Relaxed structures from a DFT study of Ti(CH3CH(CH3)O)3(CH3C(CH3)O) adsorbed on Si-terminated C49-TiSi2(021) (axes a < c < b)

They can include metastable forms and reference structures, such as a clean host or a free molecule. Learned potentials proposed many of the starting structures, and made any amorphous part.

A slab (C12H27O4Si84Ti43), relaxed in rev-vdW-DF2 with the first 70 atoms held:
170
Lattice="14.5656 0 0 -6.4782 13.0456 0 0 0 30" pbc="T T F"
Si 7.088 1.365 6
Si 4.082 3.228 6
Si 1.076 5.092 6
Si -1.93 6.956 6
Si 9.629 8.819 6
Si 6.623 10.683 6
Si 3.616 12.547 6
Si 0.186 0.299 6.371
Si 11.745 2.163 6.371
Si 8.739 4.027 6.371
Si 5.732 5.89 6.371
Si 2.726 7.754 6.371
Si -0.28 9.618 6.371
Si -3.286 11.481 6.371
Ti 4.557 0.638 7.026
Ti 1.551 2.502 7.026
Ti -1.455 4.365 7.026
Ti 10.104 6.229 7.026
Ti 7.098 8.092 7.026
Ti 4.091 9.956 7.026
Ti 1.085 11.82 7.026
Ti 9.312 1.595 7.299
Ti 6.306 3.459 7.299
Ti 3.3 5.322 7.299
Ti 0.293 7.186 7.299
Ti -2.713 9.05 7.299
Ti 8.846 10.913 7.299
Ti 5.84 12.777 7.299
Si 2.124 0.07 7.954
Si -0.882 1.933 7.954
Si 10.677 3.797 7.954
Si 7.671 5.661 7.954
Si 4.665 7.524 7.954
Si 1.658 9.388 7.954
Si -1.348 11.252 7.954
Si 6.78 0.868 8.325
Si 3.774 2.732 8.325
Si 0.768 4.595 8.325
Si -2.238 6.459 8.325
Si 9.321 8.323 8.325
Si 6.315 10.186 8.325
Si 3.309 12.05 8.325
Si 10.971 0.914 9.162
Si 7.964 2.778 9.162
Si 4.958 4.641 9.162
Si 1.952 6.505 9.162
Si -1.054 8.369 9.162
Si -4.061 10.232 9.162
Si 7.499 12.096 9.162
Si 1.062 1.712 9.533
Si 12.621 3.576 9.533
Si 9.615 5.44 9.533
Si 6.608 7.303 9.533
Si 3.602 9.167 9.533
Si 0.596 11.031 9.533
Si -2.41 12.894 9.533
Ti 8.439 0.187 10.188
Ti 5.433 2.051 10.188
Ti 2.427 3.915 10.188
Ti -0.579 5.778 10.188
Ti -3.586 7.642 10.188
Ti 7.974 9.506 10.188
Ti 4.967 11.369 10.188
Ti 13.194 1.145 10.46
Ti 10.188 3.008 10.46
Ti 7.182 4.872 10.46
Ti 4.176 6.736 10.46
Ti 1.169 8.599 10.46
Ti -1.837 10.463 10.46
Ti -4.843 12.326 10.46
Si 2.998 1.472 11.138
Si -0.015 3.343 11.13
Si 11.551 5.206 11.139
Si 8.543 7.071 11.139
Si 5.542 8.929 11.133
Si 2.526 10.793 11.138
Si -0.486 12.641 11.191
Si 10.651 0.371 11.506
Si 7.657 2.28 11.489
Si 4.615 4.114 11.506
Si 1.616 5.966 11.513
Si -1.379 7.845 11.513
Si -4.386 9.709 11.513
Si 7.165 11.555 11.514
Si 0.26 0.422 12.319
Si 11.836 2.291 12.314
Si 8.826 4.167 12.331
Si 5.807 6.029 12.315
Si 2.803 7.875 12.319
Si -0.202 9.774 12.307
Si -3.184 11.62 12.303
Si 1.932 3.171 12.778
Si -1.044 5.031 12.807
Si 10.512 6.895 12.802
Si 7.514 8.757 12.813
Si 4.519 10.601 12.787
Si 4.969 1.301 12.911
Si 1.497 12.481 12.909
Ti 9.401 1.665 13.292
Ti 6.33 3.568 13.292
Ti 3.332 5.388 13.337
Ti 0.334 7.247 13.322
Ti -2.676 9.112 13.305
Ti 8.884 10.978 13.324
Ti 5.885 12.837 13.338
Ti 2.493 0.665 13.594
Ti -0.506 2.548 13.598
Ti 11.052 4.407 13.608
Ti 8.05 6.267 13.611
Ti 5.048 8.136 13.599
Ti 2.03 9.983 13.595
Ti -1.019 11.785 13.789
Si 7.009 1.226 14.299
Si 3.762 2.895 14.321
Si -2.17 6.587 14.34
Si 3.452 12.119 14.333
Si 0.83 4.709 14.359
Si 9.405 8.443 14.356
Si 6.389 10.293 14.361
Si 0.11 0.201 14.635
Si 11.684 2.062 14.63
Si 8.646 3.875 14.646
Si 5.668 5.789 14.63
Si 2.671 7.641 14.635
Si -0.299 9.412 14.7
Si -3.457 11.373 14.693
O -0.638 12.447 15.837
C 6.604 0.611 16.126
H 4.787 1.796 16.35
H 0.111 7.308 16.544
O -0.638 9.214 16.505
O -3.429 11 16.516
H 1.947 12.502 16.453
H 9.094 10.946 16.656
Ti -1.473 10.997 16.659
C 7.836 0.246 16.941
C 5.721 1.584 16.891
H 6.25 2.537 17.046
H 8.484 1.128 17.064
H -2.232 7.202 17.275
C -0.239 8.037 17.299
C -4.63 10.964 17.372
H 1.813 0.076 17.544
H 9.995 8.808 17.508
H 1.74 8.851 17.615
H 5.46 1.162 17.874
H 1.056 12.938 17.943
C -1.455 7.474 18.005
C 0.917 8.418 18.202
C -4.626 9.68 18.176
C -4.682 12.236 18.196
O -1.229 11.3 18.42
H -1.172 6.565 18.556
H 1.295 7.52 18.713
H -1.872 8.199 18.718
H 9.007 9.607 18.756
H -5.612 12.258 18.784
H -3.779 9.657 18.877
H -3.828 12.287 18.888
H 0.604 9.145 18.966
H 6.164 0.525 19.683
H 0.286 11.18 19.787
C -0.79 11.442 19.771
H 4.481 0.16 20.154
C -0.951 12.881 20.25
H -1.437 9.438 20.336
C -1.554 10.476 20.67
H -2.626 10.727 20.679
H -0.664 12.948 21.31
H -1.175 10.549 21.7

A slab (C12H27O4Si84Ti43), relaxed in rev-vdW-DF2 with the first 70 atoms held:
170
Lattice="14.5656 0 0 -6.4782 13.0456 0 0 0 30" pbc="T T F"
Si 7.088 1.365 6
Si 4.082 3.228 6
Si 1.076 5.092 6
Si -1.93 6.956 6
Si 9.629 8.819 6
Si 6.623 10.683 6
Si 3.616 12.547 6
Si 0.186 0.299 6.371
Si 11.745 2.163 6.371
Si 8.739 4.027 6.371
Si 5.732 5.89 6.371
Si 2.726 7.754 6.371
Si -0.28 9.618 6.371
Si -3.286 11.481 6.371
Ti 4.557 0.638 7.026
Ti 1.551 2.502 7.026
Ti -1.455 4.365 7.026
Ti 10.104 6.229 7.026
Ti 7.098 8.092 7.026
Ti 4.091 9.956 7.026
Ti 1.085 11.82 7.026
Ti 9.312 1.595 7.299
Ti 6.306 3.459 7.299
Ti 3.3 5.322 7.299
Ti 0.293 7.186 7.299
Ti -2.713 9.05 7.299
Ti 8.846 10.913 7.299
Ti 5.84 12.777 7.299
Si 2.124 0.07 7.954
Si -0.882 1.933 7.954
Si 10.677 3.797 7.954
Si 7.671 5.661 7.954
Si 4.665 7.524 7.954
Si 1.658 9.388 7.954
Si -1.348 11.252 7.954
Si 6.78 0.868 8.325
Si 3.774 2.732 8.325
Si 0.768 4.595 8.325
Si -2.238 6.459 8.325
Si 9.321 8.323 8.325
Si 6.315 10.186 8.325
Si 3.309 12.05 8.325
Si 10.971 0.914 9.162
Si 7.964 2.778 9.162
Si 4.958 4.641 9.162
Si 1.952 6.505 9.162
Si -1.054 8.369 9.162
Si -4.061 10.232 9.162
Si 7.499 12.096 9.162
Si 1.062 1.712 9.533
Si 12.621 3.576 9.533
Si 9.615 5.44 9.533
Si 6.608 7.303 9.533
Si 3.602 9.167 9.533
Si 0.596 11.031 9.533
Si -2.41 12.894 9.533
Ti 8.439 0.187 10.188
Ti 5.433 2.051 10.188
Ti 2.427 3.915 10.188
Ti -0.579 5.778 10.188
Ti -3.586 7.642 10.188
Ti 7.974 9.506 10.188
Ti 4.967 11.369 10.188
Ti 13.194 1.145 10.46
Ti 10.188 3.008 10.46
Ti 7.182 4.872 10.46
Ti 4.176 6.736 10.46
Ti 1.169 8.599 10.46
Ti -1.837 10.463 10.46
Ti -4.843 12.326 10.46
Si 2.996 1.476 11.137
Si -0.014 3.343 11.138
Si 11.553 5.204 11.133
Si 8.533 7.066 11.146
Si 2.536 10.79 11.145
Si -0.479 12.658 11.13
Si 5.53 8.914 11.195
Si 10.618 0.391 11.496
Si 7.633 2.232 11.5
Si 4.629 4.117 11.513
Si 1.619 5.98 11.509
Si -1.391 7.823 11.517
Si -4.372 9.688 11.499
Si 7.19 11.605 11.483
Si 0.271 0.443 12.33
Si 11.812 2.312 12.308
Si 8.811 4.147 12.317
Si 5.809 6.038 12.328
Si 2.836 7.877 12.346
Si -0.202 9.733 12.322
Si -3.189 11.609 12.311
Si 4.965 1.288 12.801
Si 1.943 3.157 12.801
Si -1.05 5.027 12.817
Si 10.518 6.877 12.789
Si 1.468 12.483 12.776
Si 7.517 8.771 12.88
Si 4.52 10.611 12.911
Ti 9.339 1.663 13.328
Ti 6.356 3.487 13.29
Ti 3.314 5.377 13.31
Ti 0.327 7.247 13.325
Ti -2.671 9.107 13.337
Ti 8.947 10.98 13.27
Ti 5.844 12.916 13.266
Ti 2.488 0.665 13.611
Ti -0.516 2.531 13.609
Ti 11.046 4.414 13.596
Ti 8.034 6.244 13.607
Ti 2.035 9.996 13.613
Ti -0.97 11.855 13.6
Ti 5.122 8.036 13.857
Si 3.827 2.835 14.326
Si 9.457 8.4 14.336
Si 6.559 10.665 14.286
Si 3.314 12.233 14.308
Si 6.84 0.975 14.353
Si 0.833 4.699 14.361
Si -2.179 6.57 14.361
Si 0.059 0.114 14.64
Si 11.664 2.079 14.624
Si 8.649 3.906 14.632
Si -0.34 9.508 14.639
Si -3.346 11.371 14.626
Si 5.596 5.52 14.717
Si 2.636 7.611 14.65
O 5.803 8.621 15.751
C 6.171 10.003 16.079
H 4.059 10.509 16.27
H 5.494 3.192 16.525
O 5.455 5.245 16.492
H 8.266 9.534 16.514
H 10.198 5.8 16.749
C 5.008 10.666 16.8
Ti 6.127 7.082 16.853
H 5.177 11.751 16.883
C 7.41 10.055 16.966
H 3.208 3.996 17.112
H 7.697 11.107 17.118
O 7.849 6.914 17.247
C 5.368 3.998 17.271
H 9.513 8.034 17.598
H 7.475 4.009 17.763
C 9.984 5.95 17.816
H 2.782 8.439 17.759
H 4.918 10.254 17.819
C 3.986 3.917 17.886
C 9.037 7.124 18.012
H 7.194 9.62 17.958
H 9.553 5.025 18.227
C 6.504 3.94 18.273
H 10.935 6.151 18.332
O 5.213 7.508 18.326
H 3.863 2.949 18.395
H 2.607 6.79 18.416
H 3.84 4.721 18.622
C 2.849 7.832 18.674
H 6.463 2.982 18.812
H 6.427 4.756 19.009
C 4.243 7.926 19.279
H 2.096 8.198 19.388
C 8.675 7.352 19.474
H 4.465 8.986 19.509
H 7.974 8.191 19.586
H 8.207 6.449 19.897
H 9.582 7.577 20.053
H 4.18 6.05 20.374
C 4.407 7.111 20.556
H 5.436 7.188 20.935
H 3.721 7.481 21.332

A slab (C12H27O4Si84Ti43), relaxed in rev-vdW-DF2 with the first 70 atoms held:
170
Lattice="14.5656 0 0 -6.4782 13.0456 0 0 0 30" pbc="T T F"
Si 7.088 1.365 6
Si 4.082 3.228 6
Si 1.076 5.092 6
Si -1.93 6.956 6
Si 9.629 8.819 6
Si 6.623 10.683 6
Si 3.616 12.547 6
Si 0.186 0.299 6.371
Si 11.745 2.163 6.371
Si 8.739 4.027 6.371
Si 5.732 5.89 6.371
Si 2.726 7.754 6.371
Si -0.28 9.618 6.371
Si -3.286 11.481 6.371
Ti 4.557 0.638 7.026
Ti 1.551 2.502 7.026
Ti -1.455 4.365 7.026
Ti 10.104 6.229 7.026
Ti 7.098 8.092 7.026
Ti 4.091 9.956 7.026
Ti 1.085 11.82 7.026
Ti 9.312 1.595 7.299
Ti 6.306 3.459 7.299
Ti 3.3 5.322 7.299
Ti 0.293 7.186 7.299
Ti -2.713 9.05 7.299
Ti 8.846 10.913 7.299
Ti 5.84 12.777 7.299
Si 2.124 0.07 7.954
Si -0.882 1.933 7.954
Si 10.677 3.797 7.954
Si 7.671 5.661 7.954
Si 4.665 7.524 7.954
Si 1.658 9.388 7.954
Si -1.348 11.252 7.954
Si 6.78 0.868 8.325
Si 3.774 2.732 8.325
Si 0.768 4.595 8.325
Si -2.238 6.459 8.325
Si 9.321 8.323 8.325
Si 6.315 10.186 8.325
Si 3.309 12.05 8.325
Si 10.971 0.914 9.162
Si 7.964 2.778 9.162
Si 4.958 4.641 9.162
Si 1.952 6.505 9.162
Si -1.054 8.369 9.162
Si -4.061 10.232 9.162
Si 7.499 12.096 9.162
Si 1.062 1.712 9.533
Si 12.621 3.576 9.533
Si 9.615 5.44 9.533
Si 6.608 7.303 9.533
Si 3.602 9.167 9.533
Si 0.596 11.031 9.533
Si -2.41 12.894 9.533
Ti 8.439 0.187 10.188
Ti 5.433 2.051 10.188
Ti 2.427 3.915 10.188
Ti -0.579 5.778 10.188
Ti -3.586 7.642 10.188
Ti 7.974 9.506 10.188
Ti 4.967 11.369 10.188
Ti 13.194 1.145 10.46
Ti 10.188 3.008 10.46
Ti 7.182 4.872 10.46
Ti 4.176 6.736 10.46
Ti 1.169 8.599 10.46
Ti -1.837 10.463 10.46
Ti -4.843 12.326 10.46
Si 2.998 1.468 11.141
Si -0.015 3.344 11.132
Si 11.555 5.202 11.137
Si 8.543 7.069 11.137
Si 5.54 8.928 11.131
Si 2.527 10.795 11.139
Si -0.492 12.645 11.196
Si 10.654 0.369 11.502
Si 7.659 2.281 11.485
Si 4.613 4.115 11.504
Si 1.614 5.96 11.516
Si -1.379 7.839 11.511
Si -4.386 9.707 11.511
Si 7.162 11.557 11.508
Si 0.26 0.421 12.317
Si 11.842 2.289 12.31
Si 8.829 4.168 12.327
Si 5.806 6.03 12.312
Si 2.798 7.872 12.32
Si -0.213 9.777 12.324
Si -3.187 11.609 12.328
Si 1.939 3.165 12.78
Si -1.044 5.028 12.818
Si 10.521 6.874 12.793
Si 7.505 8.753 12.805
Si 4.518 10.597 12.78
Si 4.968 1.311 12.904
Si 1.493 12.485 12.901
Ti 9.415 1.666 13.28
Ti 6.332 3.573 13.281
Ti 3.335 5.385 13.339
Ti 0.335 7.245 13.322
Ti -2.679 9.1 13.308
Ti 8.87 10.975 13.306
Ti 5.887 12.834 13.333
Ti 2.485 0.663 13.6
Ti -0.499 2.545 13.6
Ti 11.053 4.397 13.607
Ti 8.049 6.261 13.608
Ti 5.043 8.132 13.6
Ti 2.04 9.989 13.604
Ti -1.062 11.87 13.843
Si 7.047 1.244 14.276
Si 3.759 2.888 14.342
Si 9.406 8.418 14.32
Si 3.461 12.129 14.32
Si 0.84 4.698 14.365
Si -2.175 6.573 14.365
Si 6.388 10.29 14.358
Si 0.114 0.186 14.634
Si 11.696 2.056 14.626
Si 8.645 3.864 14.638
Si 5.667 5.788 14.627
Si 2.662 7.645 14.636
Si -0.35 9.457 14.614
Si -3.514 11.32 14.73
O -0.652 12.535 15.826
C 6.674 0.651 16.102
H 1.943 12.421 16.407
H 4.911 1.886 16.488
H 9.106 9.966 16.472
O -3.619 10.871 16.475
H 6.472 2.688 16.78
C 7.886 0.199 16.901
C 5.929 1.734 16.876
Ti -1.767 11.455 16.936
H 8.59 1.035 17.035
H 0.001 8.366 17.018
C -4.755 10.328 17.243
H 1.76 10.091 17.265
H -3.803 8.396 17.425
H -5.704 12.271 17.384
O -0.878 10.095 17.654
H 5.87 1.485 17.945
C 0.004 9.006 17.926
H 1.083 12.903 17.902
C -5.407 11.44 18.041
C -4.267 9.157 18.07
C 1.411 9.538 18.149
H 2.106 8.704 18.325
O -2.146 12.562 18.285
H 8.254 11.05 18.533
H 9.446 8.694 18.588
H -3.536 9.482 18.826
H -4.725 11.828 18.809
H -1.551 7.838 18.889
H 1.435 10.209 19.022
H 3.657 1.912 19.143
C -0.533 8.195 19.096
H 0.11 7.319 19.264
C -1.994 13.011 19.63
H 5.519 0.348 19.726
H 2.471 0.758 19.803
C 3.51 1.11 19.88
H -0.546 8.798 20.017
H -1.479 11.032 20.353
H -3.2 11.462 20.56
C -2.171 11.849 20.6
H 3.665 1.525 20.887
H -1.967 12.181 21.628

A slab (C12H27O4Si84Ti43), relaxed in rev-vdW-DF2 with the first 70 atoms held:
170
Lattice="14.5656 0 0 -6.4782 13.0456 0 0 0 30" pbc="T T F"
Si 7.088 1.365 6
Si 4.082 3.228 6
Si 1.076 5.092 6
Si -1.93 6.956 6
Si 9.629 8.819 6
Si 6.623 10.683 6
Si 3.616 12.547 6
Si 0.186 0.299 6.371
Si 11.745 2.163 6.371
Si 8.739 4.027 6.371
Si 5.732 5.89 6.371
Si 2.726 7.754 6.371
Si -0.28 9.618 6.371
Si -3.286 11.481 6.371
Ti 4.557 0.638 7.026
Ti 1.551 2.502 7.026
Ti -1.455 4.365 7.026
Ti 10.104 6.229 7.026
Ti 7.098 8.092 7.026
Ti 4.091 9.956 7.026
Ti 1.085 11.82 7.026
Ti 9.312 1.595 7.299
Ti 6.306 3.459 7.299
Ti 3.3 5.322 7.299
Ti 0.293 7.186 7.299
Ti -2.713 9.05 7.299
Ti 8.846 10.913 7.299
Ti 5.84 12.777 7.299
Si 2.124 0.07 7.954
Si -0.882 1.933 7.954
Si 10.677 3.797 7.954
Si 7.671 5.661 7.954
Si 4.665 7.524 7.954
Si 1.658 9.388 7.954
Si -1.348 11.252 7.954
Si 6.78 0.868 8.325
Si 3.774 2.732 8.325
Si 0.768 4.595 8.325
Si -2.238 6.459 8.325
Si 9.321 8.323 8.325
Si 6.315 10.186 8.325
Si 3.309 12.05 8.325
Si 10.971 0.914 9.162
Si 7.964 2.778 9.162
Si 4.958 4.641 9.162
Si 1.952 6.505 9.162
Si -1.054 8.369 9.162
Si -4.061 10.232 9.162
Si 7.499 12.096 9.162
Si 1.062 1.712 9.533
Si 12.621 3.576 9.533
Si 9.615 5.44 9.533
Si 6.608 7.303 9.533
Si 3.602 9.167 9.533
Si 0.596 11.031 9.533
Si -2.41 12.894 9.533
Ti 8.439 0.187 10.188
Ti 5.433 2.051 10.188
Ti 2.427 3.915 10.188
Ti -0.579 5.778 10.188
Ti -3.586 7.642 10.188
Ti 7.974 9.506 10.188
Ti 4.967 11.369 10.188
Ti 13.194 1.145 10.46
Ti 10.188 3.008 10.46
Ti 7.182 4.872 10.46
Ti 4.176 6.736 10.46
Ti 1.169 8.599 10.46
Ti -1.837 10.463 10.46
Ti -4.843 12.326 10.46
Si 3.001 1.472 11.145
Si -0.014 3.34 11.13
Si 11.549 5.204 11.137
Si 8.539 7.071 11.138
Si 5.54 8.931 11.133
Si 2.521 10.793 11.146
Si -0.482 12.641 11.195
Si 10.659 0.369 11.499
Si 7.656 2.286 11.483
Si 4.605 4.119 11.496
Si 1.621 5.96 11.5
Si -1.383 7.845 11.513
Si -4.394 9.707 11.509
Si 7.162 11.551 11.517
Si 0.263 0.414 12.322
Si 11.842 2.29 12.311
Si 8.824 4.17 12.33
Si 5.799 6.04 12.308
Si 2.799 7.875 12.318
Si -0.203 9.765 12.329
Si -3.176 11.604 12.346
Si 1.934 3.164 12.777
Si -1.048 5.016 12.801
Si 10.496 6.885 12.801
Si 7.502 8.754 12.817
Si 4.505 10.604 12.789
Si 4.986 1.293 12.911
Si 1.505 12.499 12.881
Ti 9.412 1.661 13.27
Ti 6.31 3.598 13.266
Ti 3.326 5.39 13.328
Ti 0.343 7.215 13.29
Ti -2.698 9.105 13.31
Ti 8.88 10.975 13.325
Ti 5.882 12.834 13.337
Ti 2.5 0.678 13.613
Ti -0.504 2.537 13.6
Ti 11.041 4.392 13.611
Ti 8.037 6.258 13.609
Ti 5.033 8.141 13.597
Ti 2.022 9.972 13.607
Ti -0.891 11.763 13.858
Si 7.025 1.348 14.286
Si 3.78 2.915 14.308
Si -2.186 6.562 14.326
Si 3.445 12.127 14.338
Si 0.827 4.703 14.352
Si 9.386 8.427 14.36
Si 6.374 10.297 14.361
Si 0.125 0.189 14.639
Si 11.685 2.052 14.626
Si 8.611 3.84 14.64
Si 5.651 5.806 14.624
Si 2.636 7.633 14.633
Si -3.377 11.338 14.649
Si -0.417 9.247 14.718
O -0.213 12.35 15.751
C 6.638 0.685 16.08
H 4.527 1.197 16.275
H 8.732 0.211 16.513
H -0.525 6.918 16.528
O -0.561 8.972 16.493
C 5.478 1.352 16.803
H 4.175 9.538 16.762
H 5.65 2.436 16.884
Ti 0.102 10.811 16.857
C 7.877 0.734 16.966
H 8.169 1.785 17.117
H -2.811 7.727 17.113
C -0.651 7.725 17.273
O 1.821 10.644 17.262
H 3.482 11.764 17.628
H -3.257 12.155 17.72
H 5.389 0.941 17.822
H 1.455 7.734 17.768
C 3.956 9.679 17.829
C -2.034 7.647 17.887
H 7.662 0.299 17.958
C 3.006 10.849 18.033
H 3.524 8.749 18.23
C 0.483 7.667 18.276
O -0.825 11.237 18.323
H -2.158 6.679 18.396
H 4.905 9.876 18.352
H -3.428 10.508 18.381
H -2.178 8.451 18.623
C -3.197 11.552 18.638
H 0.44 6.71 18.817
H 0.406 8.483 19.012
C -1.81 11.657 19.26
H -3.96 11.916 19.342
C 2.639 11.065 19.495
H -1.596 12.721 19.485
H 1.934 11.901 19.611
H 2.174 10.158 19.911
H 3.543 11.29 20.079
H -1.881 9.79 20.369
C -1.659 10.853 20.545
H -0.634 10.936 20.935
H -2.354 11.228 21.31
